Relaxed surfaces of WO4Na2 (P-1)

Miller indices refer to the conventional cell with roughly a = 6.2 Å, b = 6.0 Å, c = 7.0 Å, alpha = 99.9°, beta = 98.9°, gamma = 119.7°. A slab's termination, or an adsorbate's site, needn't be the most stable one. Unless it was free, the lattice is the bulk crystal's, which may come from another functional.

A (100) slab (8 Na, 16 O and 4 W atoms), relaxed in r2SCAN:
28
Lattice="6.0803 0 0 1.1365 6.9111 0 0 0 24.5232" pbc="T T F"
Na 6.403 2.966 7.641
O 4.192 2.95 7.963
O 4.032 5.745 8.349
Na 4.197 0.679 8.467
O 0.428 1.008 8.683
O 1.696 4.066 8.947
W 3.479 4.209 9.013
W 1.194 0.914 10.294
O 2.954 1.193 10.271
O 4.132 4.058 10.68
Na 6.472 4.489 10.871
O 1.981 6.237 10.993
O 0.47 2.168 11.339
Na 4.256 2.03 11.926
Na 2.961 4.881 12.597
O 6.747 4.743 13.184
O 5.236 0.674 13.53
Na 0.745 2.422 13.652
O 3.085 2.853 13.843
W 6.023 5.997 14.229
O 4.263 5.718 14.252
W 3.737 2.702 15.511
O 5.521 2.845 15.576
O 6.789 5.903 15.84
Na 3.02 6.232 16.056
O 3.184 1.166 16.174
O 3.025 3.961 16.561
Na 0.814 3.945 16.882

A (-311) slab (20 Na, 40 O and 10 W atoms), relaxed in r2SCAN:
70
Lattice="9.9922 0 0 1.9177 10.2835 0 0 0 27.1318" pbc="T T F"
O 8.428 5.097 7.525
Na 7.1 3.417 8.013
O 1.175 5.936 8.33
O 8.334 1.686 8.564
W 9.45 5.864 8.747
O 8.995 7.568 9.023
Na 11.316 8.064 9.29
Na 7.477 9.191 9.375
O 4.177 0.868 9.583
O 1.931 10.109 9.907
O 5.953 3.201 10
W 8.595 0.923 10.118
Na 4.236 9.896 10.129
O 9.338 4.97 10.307
O 7.113 0.037 10.554
W 4.593 2.237 10.638
O 5.772 8.217 10.581
O 3.164 3.29 10.757
Na 0.87 3.394 10.905
O 8.962 2.193 11.335
Na 3.008 5.538 11.425
Na 7.526 4.136 11.451
O 1.735 7.509 11.53
O 7.387 6.4 12.083
Na 9.733 6.28 12.202
W 6.022 7.523 12.198
O 4.988 1.626 12.275
O 3.628 9.715 12.319
O 4.543 6.632 12.661
W 2.167 8.782 12.728
O 1.374 4.648 12.8
Na 8.391 10.082 12.768
O 10.784 9.884 12.894
O 6.461 8.849 13.333
Na 3.243 0.561 13.533
Na 8.612 1.848 13.599
O 7.311 3.844 13.799
O 2.989 2.809 14.238
O 2.407 8.044 14.332
Na 5.382 2.611 14.363
W 1.614 3.911 14.404
O 9.23 6.061 14.471
O 10.145 2.978 14.813
O 6.867 0.783 14.857
W 7.751 5.17 14.934
Na 4.04 6.413 14.93
O 6.386 6.293 15.049
O 2.046 5.184 15.601
Na 10.765 7.155 15.707
Na 6.247 8.557 15.68
O 2.894 0.216 15.797
Na 2.911 9.299 16.226
O 10.609 9.403 16.375
W 7.262 0.172 16.494
O 4.742 2.373 16.577
O 8.001 4.476 16.551
O 4.434 7.723 16.825
W 3.26 1.487 17.014
Na 9.537 2.797 17.003
O 7.82 9.492 17.132
O 1.85 2.584 17.225
O 7.678 1.542 17.549
Na 6.296 3.502 17.756
Na 2.457 4.629 17.841
O 4.777 5.125 18.109
W 4.323 6.829 18.385
O 3.521 0.723 18.568
O 2.605 6.757 18.802
Na 6.673 9.276 19.119
O 5.345 7.596 19.607

A (2-10) slab (16 Na, 32 O and 8 W atoms), relaxed in r2SCAN:
56
Lattice="7.0039 0 0 3.2054 9.7468 0 0 0 27.7882" pbc="T T F"
O 3.106 3.066 7.536
O 3.6 5.951 7.55
Na 2.593 1.09 8.429
O 4.669 0.197 8.474
W 3.135 4.534 8.496
Na 4.467 7.719 8.47
O 0.507 0.027 8.88
O 8.494 4.778 9.17
W 5.92 0.128 9.697
Na 6.605 3.635 9.836
O 4.363 4.344 9.818
Na 7.576 6.639 10.056
O 5.546 7.728 10.541
O 8.832 8.379 10.636
O 5.877 1.607 10.731
O 2.757 0.92 10.785
Na 3.882 2.745 11.476
Na 4.703 5.747 11.643
W 5.544 9.168 11.633
O 6.975 5.078 11.662
O 2.72 4.639 12.322
O 3.941 9.35 12.352
Na 6.541 1.516 13.02
W 8.107 4.829 13.019
Na 8.946 8.262 12.973
O 6.694 8.919 12.976
O 4.564 2.629 13.726
O 7.632 3.331 13.856
O 5.042 5.589 13.933
O 8.11 6.292 14.062
O 5.98 0.001 14.812
Na 3.728 0.659 14.815
W 4.566 4.091 14.77
Na 6.133 7.404 14.769
O 4.934 9.317 15.436
O 2.95 4.281 15.466
Na 7.971 3.173 16.145
O 5.699 3.843 16.126
W 3.331 9.499 16.155
Na 8.792 6.175 16.312
O 2.913 8.001 17.003
O 6.797 7.313 17.057
O 3.842 0.542 17.153
O 7.128 1.193 17.247
Na 5.098 2.282 17.733
O 8.311 4.577 17.97
Na 6.069 5.285 17.952
W 6.754 8.792 18.091
O 4.179 4.143 18.618
O 5.163 8.893 18.908
Na 1.203 1.202 19.318
W 2.535 4.386 19.292
O 8.004 8.724 19.315
Na 3.077 7.83 19.359
O 2.07 2.969 20.238
O 2.563 5.854 20.252

A (-112) slab (16 Na, 32 O and 8 W atoms), relaxed in r2SCAN with the first 24 atoms held:
56
Lattice="6.0739 0 0 -1.6564 12.8381 0 0 0 26.7076" pbc="T T F"
O 4.405 5.434 10.987
O 1.928 9.179 11.101
W 0.002 5.779 11.547
O 1.005 11.856 11.757
Na -1.206 12.323 11.774
Na 3.065 3.872 12.139
O 0.854 4.339 12.156
W 1.857 10.416 12.366
O -0.069 7.016 12.812
O 3.527 10.761 12.926
O 3.544 1.724 12.999
Na 5.737 2.565 13.068
Na 4.781 8.889 13.64
O 0.9 9.73 13.708
O 0.917 0.694 13.781
O 4.514 4.438 13.895
W 2.588 1.038 14.341
O 3.591 7.116 14.552
Na 1.38 7.583 14.568
Na 3.994 11.969 14.934
O 1.784 12.436 14.95
W 4.442 5.676 15.161
O 2.517 2.276 15.607
O 0.039 6.02 15.721
O 4.3 10.921 7.438
Na 0.283 11.691 7.518
O 1.7 10.072 8.26
O 1.479 0.77 8.528
O 0.225 3.385 8.645
W 3.387 10.333 8.815
Na 4.242 4.042 9.117
Na 0.394 8.61 9.404
O 4.221 8.83 9.36
W 1.098 2.145 9.555
O 2.703 2.747 10.129
O 3.436 11.604 10.07
O 0.935 6.466 10.204
Na 3.06 7.289 10.519
Na 3.905 0.718 10.782
O 0.044 1.604 10.904
O 4.401 9.85 15.804
Na 0.54 10.736 15.925
Na 1.384 4.165 16.189
O 3.51 4.988 16.504
O 1.742 8.707 16.579
O -0.648 12.689 16.638
W 3.346 9.309 17.152
O 0.224 2.624 17.348
Na 4.051 2.844 17.304
Na 0.202 7.413 17.59
W 1.058 1.121 17.892
O 4.22 8.069 18.063
O 2.966 10.685 18.18
O 2.745 1.382 18.448
Na 2.505 12.602 19.189
O 0.145 0.533 19.27

A (3-21) slab (24 Na, 48 O and 12 W atoms), relaxed in r2SCAN:
84
Lattice="10.4608 0 0 -0.9993 10.7717 0 0 0 27.8035" pbc="T T F"
O 7.04 8.241 7.537
Na 5.609 9.936 7.848
O 9.552 6.74 7.87
O 3.49 9.367 8.176
W 8.192 7.527 8.667
O 2.693 6.735 9.063
Na 0.643 5.809 9.213
Na 0.013 10.395 9.166
O 4.459 2.281 9.435
O 6.922 0.646 9.57
Na 3.228 4.147 9.62
W 3.007 8.416 9.572
O 7.396 6.306 9.713
O 8.869 8.869 9.668
O 1.073 3.727 10.205
O 1.568 9.213 10.332
O 10.34 1.139 10.426
W 5.676 1.544 10.486
O 4.374 8.335 10.717
Na 5.409 6.38 10.77
Na 7.61 10.38 10.904
Na 7.924 4.565 11.089
W 0.399 2.553 11.367
O 6.451 2.857 11.448
O 0.873 6.441 11.461
Na -0.313 8.345 11.549
O 4.912 0.398 11.6
O 3.593 5.165 11.655
O 9.496 3.319 12.26
Na 1.798 10.766 12.304
O 1.661 1.99 12.482
W 2.198 5.914 12.518
O 8.017 8.327 12.496
O 6.68 5.812 12.62
Na 4.351 9.102 12.862
O 8.844 0.363 13.086
Na 5.133 4.091 13.082
Na 7.611 2.247 13.425
O 2.807 7.316 13.438
O 0.029 9.689 13.404
O 1.519 4.742 13.648
W 7.274 7.171 13.615
O 5.353 2.1 14.155
W 9.06 10.442 14.188
Na 9.722 4.595 14.379
O 5.844 7.925 14.4
O 3.066 10.298 14.366
Na 1.74 2.751 14.721
O 8.49 6.479 14.718
Na 1.522 8.512 14.942
O 0.193 1.031 15.183
W 4.674 0.928 15.286
O 5.211 4.852 15.321
O 8.317 9.287 15.307
O 7.837 3.523 15.543
Na 4.075 6.848 15.499
O 3.279 1.677 16.149
O 1.961 6.445 16.204
O 6 0.401 16.343
Na 6.186 9.268 16.255
O 0.421 3.985 16.355
W 6.473 4.289 16.436
Na 9.409 2.277 16.714
Na 8.724 7.234 16.9
Na 1.463 0.462 17.034
O 1.499 9.278 17.086
W 1.196 5.298 17.317
O 6.993 5.704 17.377
O 4.305 8.401 17.472
O 5.799 3.115 17.598
O 9.937 0.536 18.09
O 7.465 8.745 18.136
Na 3.645 2.695 18.184
O -0.05 6.196 18.233
W 2.867 9.197 18.231
O 2.413 4.561 18.369
Na 6.229 1.033 18.59
Na 5.86 7.219 18.637
O 4.179 0.107 18.74
W 8.142 10.087 19.137
O 2.384 8.247 19.627
O 7.781 0.102 19.934
Na 0.264 7.678 19.956
O 9.293 9.373 20.267
